Relaxed point defects in CsGaS2 (C2/c)

Each is one defect in a periodic cell, named by the atoms that it adds and removes. Nearby atoms may have rearranged, and its site needn't be the most stable one. Unless it was free, the lattice is the bulk crystal's, which may come from another functional.

Cs in place of one S atom (Cs17Ga16S31, charge +3), loosely relaxed in r2SCAN:
64
Lattice="0 -10.6734 0 -10.6735 0 -0.0103 2.6834 0 -16.0546" pbc="T T T"
Cs 2.191 -9.015 -14.824
S -3.328 -8.633 -14.658
Cs -5.785 -6.114 -14.741
S -0.586 -6.06 -14.639
S 2.158 -3.483 -14.621
Cs -3.438 -3.244 -14.558
S -5.966 -0.722 -14.574
Cs -0.814 -0.483 -14.56
Ga 0.255 -4.201 -13.782
Ga -4.645 -9.958 -13.281
Ga -2.064 -7.33 -13.24
Ga -7.334 -1.976 -13.226
S -6.057 -8.611 -12.062
Cs 2.013 -6.447 -12.067
S -0.611 -8.61 -12.033
S -3.343 -5.899 -12.047
S -5.949 -3.389 -12.048
S -0.736 -3.36 -12.041
S -3.332 -0.651 -12.047
S 1.997 -0.623 -12.042
Ga 0.66 -1.967 -10.855
Ga -2.024 -9.956 -10.808
Ga -4.608 -7.334 -10.846
Ga -6.946 -4.212 -10.301
S -6.099 -6.076 -9.452
S -8.839 -3.474 -9.461
Cs -3.232 -3.248 -9.533
S -0.704 -0.711 -9.506
Cs -5.859 -0.488 -9.539
S -3.343 -8.635 -9.429
Cs -0.875 -6.107 -9.363
Cs -8.847 -9.002 -9.277
S -4.7 -2.048 -6.675
S 0.685 -7.349 -6.622
S -2.007 -4.683 -6.572
S -7.325 -10.038 -6.549
Cs -2.024 -10.044 -6.337
Cs -4.681 -7.36 -6.282
Cs -7.352 -4.702 -6.272
Cs 0.665 -2.021 -6.268
Ga -3.379 -3.338 -5.266
Ga -8.684 -8.675 -5.233
Ga -0.651 -6.042 -5.248
Ga -5.973 -0.735 -5.247
S 0.669 -10.051 -4.009
S -4.676 -10.029 -4.014
S -7.318 -7.369 -3.994
S -2.031 -7.36 -4.035
S -4.668 -4.713 -4.015
S 0.655 -4.668 -4.01
S -7.346 -2.023 -3.995
S -1.998 -2.034 -4.034
Ga -0.66 -8.674 -2.807
Ga -8.703 -6.043 -2.792
Ga -5.963 -3.336 -2.773
Ga -3.372 -0.738 -2.789
Cs -10.012 -2.026 -1.757
Cs -7.322 -10.044 -1.688
Cs -4.668 -7.358 -1.746
Cs -1.996 -4.704 -1.746
S -2.02 -10.037 -1.492
S -7.342 -4.682 -1.472
S -10.033 -7.35 -1.412
S -4.644 -2.05 -1.36

Cs in place of one S atom (Cs17Ga16S31, charge -1), relaxed in r2SCAN:
64
Lattice="0 -10.6734 0 -10.6735 0 -0.0103 2.6834 0 -16.0546" pbc="T T T"
Cs -8.023 -9.908 -15.311
S 1.972 -2.699 -14.907
S -0.899 -5.989 -14.684
S -3.37 -8.706 -14.633
Cs -5.748 -5.991 -14.514
S -5.566 -0.931 -14.469
Cs -0.755 -0.474 -14.307
Cs -3.175 -3.373 -14.196
Ga -2.084 -7.3 -13.305
Ga -7.287 -2.037 -13.256
Ga -4.556 -10.007 -13.159
Cs 1.813 -7.369 -13.167
Ga 0.94 -4.298 -13.164
S -6.198 -3.563 -12.055
S -5.962 -8.651 -11.991
S -3.37 -6.007 -11.96
S -0.703 -3.038 -11.954
S -8.568 -0.517 -12.033
S -0.757 -8.576 -11.922
S -3.28 -0.637 -11.838
Ga -7.824 -4.97 -10.836
Ga 0.734 -1.847 -10.697
Ga -2.013 -9.918 -10.591
Ga -4.649 -7.333 -10.618
Cs -0.612 -5.802 -9.679
Cs -3.493 -3.416 -9.72
Cs -6.073 -0.75 -9.671
Cs -8.565 -8.589 -9.547
S -5.882 -6.055 -9.256
S -8.707 -3.139 -9.3
S -0.544 -0.456 -9.323
S -3.338 -8.653 -9.246
S -4.665 -2.001 -6.669
S -7.398 -10.013 -6.579
S 0.627 -7.344 -6.631
S -2.012 -4.648 -6.588
Cs -7.354 -4.666 -6.498
Cs -2.018 -9.989 -6.365
Cs 0.618 -1.978 -6.375
Cs -4.692 -7.337 -6.339
Ga -0.675 -6 -5.268
Ga -3.38 -3.324 -5.266
Ga -6.01 -0.702 -5.313
Ga -8.73 -8.649 -5.25
S -4.735 -10.002 -4.051
S -7.361 -2.025 -4.064
S 0.638 -10.003 -3.954
S -7.35 -7.366 -3.988
S -2.069 -7.264 -4.01
S -4.678 -4.694 -4.008
S 0.647 -4.655 -4.015
S -2.02 -2.024 -3.994
Ga -0.72 -8.598 -2.802
Ga -8.723 -6.03 -2.782
Ga -5.995 -3.318 -2.787
Ga -3.444 -0.72 -2.817
Cs -9.913 -2.095 -1.818
Cs -7.256 -10.073 -1.616
S -2.182 -9.927 -1.569
Cs -4.708 -7.308 -1.617
S -7.357 -4.671 -1.477
S -10.071 -7.31 -1.369
Cs -2.06 -4.613 -1.436
S -4.723 -1.997 -1.374

Cs in place of one S atom (Cs17Ga16S31, charge +2, atomic moments summing to 0.6 μB), loosely relaxed in r2SCAN:
64
Lattice="0 -10.6734 0 -10.6735 0 -0.0103 2.6834 0 -16.0546" pbc="T T T"
Cs 2.156 -8.96 -14.695
Cs -5.778 -6.143 -14.676
S -0.594 -6.132 -14.665
S -3.347 -8.659 -14.644
S 2.275 -3.553 -14.618
S -5.968 -0.705 -14.563
Cs -3.455 -3.236 -14.492
Cs -0.839 -0.448 -14.529
Ga 0.011 -3.905 -14.15
Ga -4.678 -9.947 -13.264
Ga -2.028 -7.321 -13.283
Ga -7.335 -2.041 -13.26
Cs 1.864 -6.171 -12.172
S -6.089 -8.582 -12.056
S 2.002 -0.682 -12.057
S -0.614 -8.604 -12.009
S -3.331 -5.928 -12.039
S -0.591 -3.547 -11.956
S -5.915 -3.364 -11.975
S -3.334 -0.626 -12.03
Ga 0.661 -2.027 -10.862
Ga -1.99 -9.965 -10.788
Ga -4.617 -7.338 -10.841
Ga -6.896 -4.205 -10.233
Cs -3.17 -3.212 -9.624
Cs -5.878 -0.515 -9.586
S -0.654 -0.697 -9.484
Cs -8.792 -8.901 -9.439
S -3.354 -8.663 -9.424
Cs -0.893 -6.162 -9.406
S -6.063 -6.085 -9.416
S -8.758 -3.42 -9.375
S -4.695 -2.057 -6.677
S -7.338 -10.042 -6.572
S 0.679 -7.364 -6.614
S -2.01 -4.687 -6.568
Cs -2.022 -10.052 -6.36
Cs -4.676 -7.373 -6.289
Cs -7.359 -4.717 -6.283
Cs 0.664 -2.03 -6.29
Ga -3.382 -3.345 -5.258
Ga -5.98 -0.738 -5.264
Ga -8.686 -8.689 -5.234
Ga -0.655 -6.046 -5.24
S 0.666 -10.066 -4.007
S -4.676 -10.037 -4.025
S -7.32 -7.383 -3.99
S -2.033 -7.37 -4.026
S -4.672 -4.725 -4.011
S 0.653 -4.678 -4
S -7.356 -2.031 -4.014
S -1.998 -2.042 -4.026
Ga -0.661 -8.685 -2.798
Ga -8.703 -6.053 -2.784
Ga -5.975 -3.339 -2.781
Ga -3.371 -0.738 -2.785
Cs -7.325 -10.059 -1.658
Cs -4.67 -7.371 -1.695
Cs -1.999 -4.706 -1.689
Cs -10.014 -2.042 -1.69
S -2.015 -10.044 -1.478
S -7.342 -4.688 -1.473
S -10.028 -7.37 -1.406
S -4.675 -2.034 -1.378

Ga in place of one S atom (Cs16Ga17S31, charge +1), loosely relaxed in r2SCAN:
64
Lattice="0 -10.6734 0 -10.6735 0 -0.0103 2.6834 0 -16.0546" pbc="T T T"
S 1.775 -3.046 -14.963
S -0.953 -5.917 -14.835
S -3.351 -8.698 -14.67
Cs -5.856 -6.174 -14.631
S -6.03 -0.68 -14.573
Cs 2.005 -8.718 -14.494
Cs -0.759 -0.613 -14.48
Cs -3.467 -3.276 -14.419
Ga 0.697 -4.711 -13.863
Ga -7.508 -2.034 -13.378
Ga -4.689 -9.967 -13.265
Ga -2.06 -7.325 -13.319
S -6.443 -3.721 -12.271
S -0.601 -8.573 -12.087
S -3.336 -5.938 -12.057
S -3.315 -0.665 -12.064
S 1.976 -0.643 -12.051
S -6.048 -8.595 -12.02
Ga 1.901 -5.473 -11.969
S -0.098 -3.805 -11.76
Ga -1.964 -9.962 -10.845
Ga -4.604 -7.33 -10.795
Ga 0.861 -2.031 -10.67
Ga -7.32 -4.648 -10.28
Cs -3.204 -3.288 -9.714
Cs -5.899 -0.617 -9.659
Cs -8.641 -8.701 -9.608
S -0.643 -0.676 -9.515
S -3.321 -8.711 -9.44
Cs -0.87 -6.218 -9.421
S -5.747 -5.951 -9.286
S -8.403 -3.023 -9.11
S -4.655 -2.03 -6.687
S -7.328 -10.02 -6.602
S 0.707 -7.36 -6.635
S -1.996 -4.673 -6.578
Cs -2.01 -10.049 -6.396
Cs -4.664 -7.391 -6.297
Cs -7.317 -4.704 -6.287
Cs 0.647 -2.006 -6.274
Ga -8.671 -8.685 -5.253
Ga -0.637 -6.047 -5.268
Ga -3.371 -3.33 -5.269
Ga -5.967 -0.715 -5.295
S -2.019 -7.373 -4.056
S -4.675 -10.031 -4.019
S 0.668 -10.041 -4.012
S -7.326 -7.38 -3.981
S -4.674 -4.705 -4.02
S 0.661 -4.681 -4.014
S -7.337 -2.01 -4.034
S -2.01 -2.02 -4.009
Ga -0.667 -8.677 -2.788
Ga -8.711 -6.05 -2.772
Ga -5.986 -3.33 -2.777
Ga -3.377 -0.717 -2.753
Cs -9.984 -2.002 -1.76
Cs -4.68 -7.386 -1.745
Cs -2.034 -4.701 -1.749
Cs -7.346 -10.054 -1.631
S -2.016 -10.018 -1.45
S -7.352 -4.682 -1.463
S -10.051 -7.356 -1.395
S -4.693 -2.03 -1.363

Ga in place of one S atom (Cs16Ga17S31, charge +3), relaxed in r2SCAN:
64
Lattice="0 -10.6734 0 -10.6735 0 -0.0103 2.6834 0 -16.0546" pbc="T T T"
Cs 2.32 -9.041 -14.814
S -3.348 -8.623 -14.7
S 2.148 -3.336 -14.711
Cs -5.984 -6.032 -14.609
Cs -3.407 -3.281 -14.574
S -5.886 -0.742 -14.564
Cs -0.753 -0.506 -14.625
S -0.398 -6.145 -14.482
Ga 0.465 -4.202 -13.636
Ga -4.631 -9.949 -13.26
Ga -2.165 -7.344 -13.268
Ga -7.305 -1.957 -13.23
Ga 0.951 -6.763 -12.374
S -6.049 -8.629 -12.062
S -0.617 -8.6 -12.094
S -5.975 -3.411 -12.065
S -3.254 -0.626 -12.057
S -3.338 -5.897 -12.041
S -0.712 -3.342 -12.033
S 2.011 -0.61 -12.043
Ga -4.637 -7.344 -10.85
Ga 0.699 -1.966 -10.828
Ga -2.031 -9.993 -10.695
Ga -7.117 -4.416 -10.489
S -6.072 -6.087 -9.465
Cs -3.278 -3.27 -9.512
S -0.623 -0.657 -9.467
Cs -5.927 -0.564 -9.53
Cs -8.664 -8.751 -9.409
S -3.305 -8.599 -9.414
S -8.82 -3.46 -9.448
Cs -0.802 -6.033 -9.301
S -4.673 -2.02 -6.654
S -7.317 -10.023 -6.566
S 0.7 -7.342 -6.618
S -1.992 -4.659 -6.552
Cs -1.994 -10.025 -6.314
Cs -4.664 -7.348 -6.269
Cs -7.323 -4.681 -6.288
Cs 0.689 -2 -6.26
Ga -8.667 -8.665 -5.243
Ga -0.625 -6.027 -5.243
Ga -3.365 -3.315 -5.248
Ga -5.965 -0.708 -5.249
S -9.985 -10.035 -4.02
S -4.666 -10.008 -4.007
S -7.297 -7.359 -4.003
S -2.009 -7.342 -4.031
S -9.985 -4.659 -4.02
S -4.656 -4.697 -4.009
S -7.33 -2.011 -4.001
S -1.981 -2.015 -4.02
Ga -0.637 -8.656 -2.805
Ga -8.671 -6.036 -2.788
Ga -5.962 -3.33 -2.767
Ga -3.358 -0.716 -2.785
Cs -4.651 -7.344 -1.765
Cs -1.972 -4.687 -1.76
Cs -9.982 -2.005 -1.795
Cs -7.315 -10.027 -1.707
S -2.003 -10.011 -1.491
S -7.323 -4.685 -1.452
S -10.01 -7.335 -1.417
S -4.638 -2.037 -1.367

Ga in place of one S atom (Cs16Ga17S31, charge -1), relaxed in r2SCAN:
64
Lattice="0 -10.6734 0 -10.6735 0 -0.0103 2.6834 0 -16.0546" pbc="T T T"
S -3.33 -8.659 -14.714
S 2.012 -3.332 -14.704
S -0.675 -6.002 -14.62
S -5.991 -0.675 -14.637
Cs -5.985 -6.006 -14.473
Cs -0.653 -0.664 -14.467
Cs 2.013 -8.675 -14.429
Cs -3.324 -3.337 -14.424
Ga -4.633 -9.981 -13.328
Ga -2.039 -7.348 -13.303
Ga 0.689 -4.637 -13.312
Ga -7.346 -2.036 -13.319
S -6.01 -8.674 -12.079
S -0.674 -8.667 -12.058
S 2.002 -6.017 -12.08
S -5.983 -3.37 -12.077
S -0.68 -3.329 -12.062
S -3.31 -0.683 -12.095
S 2.005 -0.665 -12.068
S -3.344 -5.985 -12.04
Ga -2.03 -9.996 -10.804
Ga -4.662 -7.365 -10.804
Ga -7.364 -4.668 -10.814
Ga 0.689 -2.02 -10.801
Cs -8.738 -8.643 -9.807
Cs -5.949 -0.754 -9.771
Cs -3.322 -3.346 -9.66
Cs -0.669 -5.997 -9.631
S -6.018 -6.025 -9.473
S -0.684 -0.681 -9.485
S -3.36 -8.69 -9.414
S -8.682 -3.359 -9.437
Ga -7.672 -10.341 -6.901
S 0.624 -7.213 -6.652
S -4.529 -2.067 -6.662
S -2.022 -4.693 -6.558
Cs -1.936 -9.976 -6.365
Cs -7.307 -4.615 -6.368
Cs -4.661 -7.337 -6.262
Cs 0.516 -2.16 -6.334
Ga -8.621 -8.624 -5.385
Ga -5.947 -0.632 -5.402
Ga -0.643 -6.005 -5.234
Ga -3.33 -3.323 -5.226
S -9.993 -9.986 -4.031
S -4.604 -10.015 -3.994
S -7.335 -7.272 -3.982
S -2.001 -7.323 -3.961
S -4.655 -4.677 -3.956
S -7.312 -1.988 -4.039
S 0.645 -4.64 -3.938
S -1.964 -2.027 -3.938
Ga -5.995 -3.282 -2.753
Ga -0.618 -8.664 -2.746
Ga -8.687 -6.002 -2.723
Ga -3.335 -0.684 -2.724
Cs -7.325 -9.996 -1.73
Cs -4.669 -7.339 -1.672
Cs -9.979 -1.97 -1.694
Cs -2.003 -4.669 -1.602
S -1.968 -10.008 -1.386
S -7.34 -4.627 -1.389
S -9.998 -7.342 -1.341
S -4.681 -1.982 -1.335

Ga in place of one S atom (Cs16Ga17S31, charge -3), relaxed in r2SCAN:
64
Lattice="0 -10.6734 0 -10.6735 0 -0.0103 2.6834 0 -16.0546" pbc="T T T"
S -3.345 -8.653 -14.751
S 1.999 -3.321 -14.741
S -5.985 -0.655 -14.652
S -0.683 -5.988 -14.633
Cs -5.984 -6.01 -14.451
Cs 2.012 -8.678 -14.399
Cs -3.329 -3.342 -14.406
Cs -0.65 -0.66 -14.448
Ga -4.63 -9.967 -13.373
Ga 0.688 -4.62 -13.362
Ga -7.354 -2.031 -13.368
Ga -2.044 -7.355 -13.348
S -5.999 -8.682 -12.08
S -0.661 -8.659 -12.09
S 2 -5.997 -12.11
S -5.994 -3.362 -12.108
S -0.672 -3.328 -12.066
S -3.302 -0.666 -12.124
S 2.014 -0.667 -12.068
S -3.343 -6.004 -12.041
Ga -2.02 -9.978 -10.829
Ga -4.65 -7.394 -10.787
Ga -7.371 -4.646 -10.834
Ga 0.71 -2.027 -10.8
Cs -8.734 -8.615 -9.78
Cs -5.903 -0.747 -9.739
Cs -0.66 -5.995 -9.622
Cs -3.323 -3.368 -9.648
S -6.014 -6.004 -9.514
S -0.703 -0.694 -9.519
S -3.302 -8.68 -9.413
S -8.68 -3.365 -9.429
Ga -7.429 -10.079 -7.11
S -4.544 -2.084 -6.66
S 0.596 -7.243 -6.645
S -2.012 -4.692 -6.532
Cs -1.952 -9.985 -6.323
Cs -4.739 -7.419 -6.279
Cs -7.313 -4.642 -6.331
Cs 0.654 -2.025 -6.268
Ga -8.572 -8.748 -5.459
Ga -6.066 -0.574 -5.486
Ga -0.643 -6.037 -5.23
Ga -3.351 -3.323 -5.228
S -4.625 -10.053 -3.961
S -7.297 -2.023 -3.975
S 0.641 -9.966 -3.941
S -7.376 -7.298 -3.948
S -2.021 -7.32 -3.93
S -4.652 -4.69 -3.936
S 0.639 -4.661 -3.923
S -1.98 -2.036 -3.918
Ga -0.648 -8.661 -2.694
Ga -8.698 -6.029 -2.692
Ga -6.003 -3.31 -2.714
Ga -3.358 -0.695 -2.692
Cs -7.327 -10.003 -1.775
Cs -4.688 -7.347 -1.715
Cs -9.973 -1.978 -1.722
Cs -2.008 -4.671 -1.621
S -2.009 -10.008 -1.324
S -10.049 -7.308 -1.281
S -7.348 -4.663 -1.332
S -4.655 -2.034 -1.286

Ga in place of one S atom (Cs16Ga17S31, charge +2, atomic moments summing to 0.5 μB), relaxed in r2SCAN:
64
Lattice="0 -10.6734 0 -10.6735 0 -0.0103 2.6834 0 -16.0546" pbc="T T T"
Cs 2.367 -9.155 -14.83
S -3.313 -8.63 -14.678
Cs -6.025 -6.014 -14.553
S 2.05 -3.291 -14.633
S -0.42 -6.134 -14.454
Cs -3.312 -3.337 -14.498
S -5.836 -0.795 -14.542
Cs -0.718 -0.542 -14.512
Ga -4.602 -9.956 -13.266
Ga -2.075 -7.345 -13.258
Ga 0.664 -4.367 -13.212
Ga -7.326 -1.987 -13.24
Ga 1.231 -6.82 -12.608
S -6.047 -8.643 -12.101
S -3.344 -5.919 -12.057
S -5.981 -3.407 -12.051
S -0.595 -8.578 -12.014
S -0.784 -3.175 -12.036
S -8.621 -0.6 -12.008
S -3.254 -0.614 -12.02
Ga -4.656 -7.349 -10.874
Ga 0.661 -1.92 -10.808
Ga -2.016 -9.932 -10.705
Ga -7.203 -4.439 -10.556
Cs -3.309 -3.284 -9.587
Cs -5.928 -0.566 -9.593
Cs -8.688 -8.753 -9.508
S -6.149 -6.105 -9.528
Cs -0.761 -5.989 -9.468
S -3.349 -8.583 -9.408
S -8.821 -3.42 -9.445
S -0.643 -0.605 -9.431
S -4.676 -2.021 -6.666
S -7.333 -10.02 -6.592
S 0.682 -7.338 -6.644
S -2.002 -4.669 -6.587
Cs -2.01 -10.006 -6.35
Cs -4.679 -7.334 -6.318
Cs -7.341 -4.673 -6.339
Cs 0.665 -1.996 -6.3
Ga -8.677 -8.659 -5.263
Ga -0.636 -6.022 -5.26
Ga -3.366 -3.33 -5.263
Ga -5.98 -0.706 -5.271
S -9.992 -10.031 -4.026
S -4.679 -10.006 -4.027
S -7.308 -7.354 -4.015
S -2.02 -7.327 -4.03
S -4.663 -4.7 -4.009
S 0.67 -4.654 -4.013
S -7.344 -2.012 -4.015
S -1.99 -2.027 -4.022
Ga -0.65 -8.652 -2.811
Ga -8.684 -6.032 -2.795
Ga -5.974 -3.326 -2.771
Ga -3.372 -0.717 -2.799
Cs -7.309 -10.027 -1.672
Cs -4.65 -7.346 -1.705
Cs -1.994 -4.675 -1.65
Cs -9.983 -2.021 -1.733
S -2.021 -10.014 -1.503
S -7.334 -4.683 -1.45
S -10.015 -7.335 -1.416
S -4.664 -2.014 -1.373

Ga in place of one S atom (Cs16Ga17S31, charge -2, atomic moments summing to 0.3 μB), relaxed in r2SCAN:
64
Lattice="0 -10.6734 0 -10.6735 0 -0.0103 2.6834 0 -16.0546" pbc="T T T"
S -3.332 -8.653 -14.734
S 2 -3.322 -14.718
S -5.995 -0.667 -14.653
S -0.674 -5.99 -14.645
Cs -5.984 -6.011 -14.48
Cs -0.647 -0.668 -14.473
Cs 2.01 -8.68 -14.432
Cs -3.326 -3.342 -14.432
Ga -4.627 -9.979 -13.345
Ga -2.032 -7.344 -13.328
Ga 0.683 -4.631 -13.324
Ga -7.351 -2.026 -13.333
S -5.997 -8.672 -12.091
S -0.667 -8.664 -12.091
S -3.336 -5.992 -12.054
S 2.002 -6.004 -12.098
S -5.986 -3.37 -12.111
S -0.679 -3.329 -12.059
S -3.292 -0.673 -12.12
S 2.007 -0.663 -12.072
Ga -2.011 -9.99 -10.82
Ga -4.657 -7.365 -10.802
Ga -7.358 -4.657 -10.827
Ga 0.697 -2.019 -10.798
Cs -8.726 -8.608 -9.803
Cs -5.909 -0.754 -9.769
Cs -0.668 -6.001 -9.602
Cs -3.319 -3.352 -9.622
S -6.003 -5.995 -9.494
S -0.683 -0.683 -9.493
S -3.323 -8.677 -9.438
S -8.678 -3.363 -9.441
Ga -7.427 -10.08 -7.064
S 0.609 -7.253 -6.641
S -4.567 -2.079 -6.647
S -2.002 -4.682 -6.528
Cs -1.967 -9.989 -6.331
Cs -4.734 -7.413 -6.276
Cs -7.322 -4.648 -6.337
Cs 0.664 -2.016 -6.274
Ga -8.605 -8.733 -5.408
Ga -6.056 -0.601 -5.431
Ga -0.637 -6.034 -5.229
Ga -3.35 -3.322 -5.226
S -4.633 -10.041 -3.966
S -7.367 -7.302 -3.955
S -7.308 -2.026 -3.977
S 0.636 -9.984 -3.949
S -2.032 -7.315 -3.947
S -4.648 -4.703 -3.945
S 0.639 -4.647 -3.931
S -1.974 -2.034 -3.928
Ga -0.654 -8.65 -2.717
Ga -8.706 -6.027 -2.71
Ga -5.986 -3.314 -2.727
Ga -3.361 -0.7 -2.709
Cs -7.334 -10.008 -1.751
Cs -4.685 -7.352 -1.705
Cs -9.983 -1.981 -1.708
Cs -2.008 -4.674 -1.62
S -2.008 -10.004 -1.359
S -7.344 -4.662 -1.365
S -10.045 -7.319 -1.301
S -4.66 -2.03 -1.297

Ga in place of one Cs atom (Cs15Ga17S32, charge +2), relaxed in r2SCAN:
64
Lattice="0 -10.6734 0 -10.6735 0 -0.0103 2.6834 0 -16.0546" pbc="T T T"
S -3.317 -8.666 -14.791
S 2.026 -3.34 -14.789
Cs 2.137 -8.55 -14.624
S -0.654 -6.006 -14.647
Cs -3.483 -3.494 -14.646
S -5.988 -0.671 -14.644
Cs -0.652 -0.665 -14.573
Ga -4.593 -9.967 -13.44
Ga -2.026 -7.393 -13.43
Ga 0.722 -4.613 -13.438
Ga -7.379 -2.046 -13.435
Ga -6 -6.009 -12.185
S -5.949 -8.493 -12.11
S -3.513 -6.052 -12.102
S -8.482 -5.958 -12.105
S -6.04 -3.524 -12.098
S -0.622 -3.425 -12.062
S -8.57 -0.7 -12.064
S -3.416 -0.642 -12.061
S -0.688 -8.581 -12.049
Ga -1.976 -10.028 -10.878
Ga 0.653 -1.978 -10.877
Ga -4.407 -7.6 -10.651
Ga -7.591 -4.414 -10.647
S -6.003 -6.012 -9.718
Cs -8.734 -8.754 -9.616
Cs -3.251 -3.265 -9.614
Cs -0.674 -5.994 -9.527
Cs -6 -0.66 -9.532
S -0.665 -0.667 -9.543
S -3.21 -8.796 -9.286
S -8.799 -3.214 -9.294
S -7.315 -9.989 -6.651
S 0.683 -7.342 -6.726
S -4.642 -1.995 -6.713
S -1.999 -4.666 -6.644
Cs -1.974 -10.033 -6.293
Cs -4.654 -7.338 -6.289
Cs -7.322 -4.664 -6.345
Cs 0.652 -1.975 -6.253
Ga -8.682 -8.644 -5.318
Ga -0.632 -6.03 -5.319
Ga -3.343 -3.309 -5.3
Ga -5.961 -0.68 -5.315
S -9.986 -10.004 -4.062
S -7.322 -7.334 -4.075
S -2.005 -7.331 -4.073
S -4.655 -4.673 -4.066
S 0.671 -4.66 -4.079
S -7.333 -1.986 -4.08
S -4.671 -9.993 -4.044
S -1.998 -2.013 -4.019
Ga -0.626 -8.624 -2.804
Ga -8.7 -6.028 -2.817
Ga -5.981 -3.31 -2.818
Ga -3.371 -0.69 -2.777
Cs -4.69 -7.306 -1.768
Cs -9.977 -2.022 -1.776
Cs -7.361 -9.98 -1.73
Cs -1.976 -4.7 -1.725
S -1.994 -9.99 -1.483
S -7.345 -4.66 -1.535
S -10.004 -7.322 -1.432
S -4.688 -2.003 -1.392

Ga in place of one Cs atom (Cs15Ga17S32, charge +1, atomic moments summing to 0.6 μB), loosely relaxed in r2SCAN:
64
Lattice="0 -10.6734 0 -10.6735 0 -0.0103 2.6834 0 -16.0546" pbc="T T T"
S -3.307 -8.667 -14.734
S 2.018 -3.324 -14.738
Cs 2.105 -8.579 -14.574
S -0.649 -5.999 -14.617
Cs -3.445 -3.457 -14.604
S -5.993 -0.667 -14.618
Cs -0.652 -0.662 -14.491
Ga -4.622 -9.949 -13.371
Ga -2.036 -7.357 -13.358
Ga 0.736 -4.628 -13.366
Ga -7.359 -2.05 -13.362
Ga -5.997 -5.994 -13.055
S -5.995 -8.479 -12.145
S -8.478 -6 -12.137
S -3.508 -5.994 -12.126
S -5.989 -3.509 -12.121
S -0.68 -8.593 -12.028
S -0.632 -3.394 -12.046
S -8.59 -0.677 -12.046
S -3.39 -0.63 -12.038
Ga -2.011 -9.977 -10.82
Ga 0.694 -2.008 -10.834
Ga -4.623 -7.376 -10.659
Ga -7.377 -4.62 -10.655
Cs -8.702 -8.708 -9.663
Cs -3.284 -3.289 -9.661
Cs -0.658 -5.997 -9.594
Cs -5.991 -0.661 -9.597
S -0.657 -0.664 -9.51
S -3.322 -8.678 -9.372
S -5.996 -5.999 -9.395
S -8.684 -3.311 -9.381
S 0.678 -7.349 -6.698
S -4.643 -1.999 -6.688
S -7.326 -10.001 -6.638
S -1.992 -4.671 -6.634
Cs -1.991 -10.024 -6.37
Cs -7.329 -4.665 -6.352
Cs -4.664 -7.341 -6.318
Cs 0.665 -1.996 -6.335
Ga -8.691 -8.662 -5.3
Ga -0.641 -6.038 -5.301
Ga -3.337 -3.32 -5.289
Ga -5.97 -0.684 -5.302
S 0.669 -10.034 -4.053
S -7.319 -7.352 -4.064
S -2.015 -7.346 -4.062
S 0.665 -4.664 -4.062
S -7.34 -1.991 -4.062
S -4.669 -9.999 -4.038
S -4.652 -4.681 -4.049
S -1.984 -2.011 -4.027
Ga -0.628 -8.64 -2.804
Ga -8.699 -6.041 -2.816
Ga -5.995 -3.329 -2.807
Ga -3.357 -0.693 -2.781
Cs -7.364 -9.984 -1.678
Cs -4.69 -7.315 -1.717
Cs -1.973 -4.701 -1.672
Cs -9.978 -2.025 -1.724
S -1.992 -9.997 -1.479
S -7.353 -4.681 -1.511
S -10.004 -7.333 -1.427
S -4.682 -2.011 -1.409
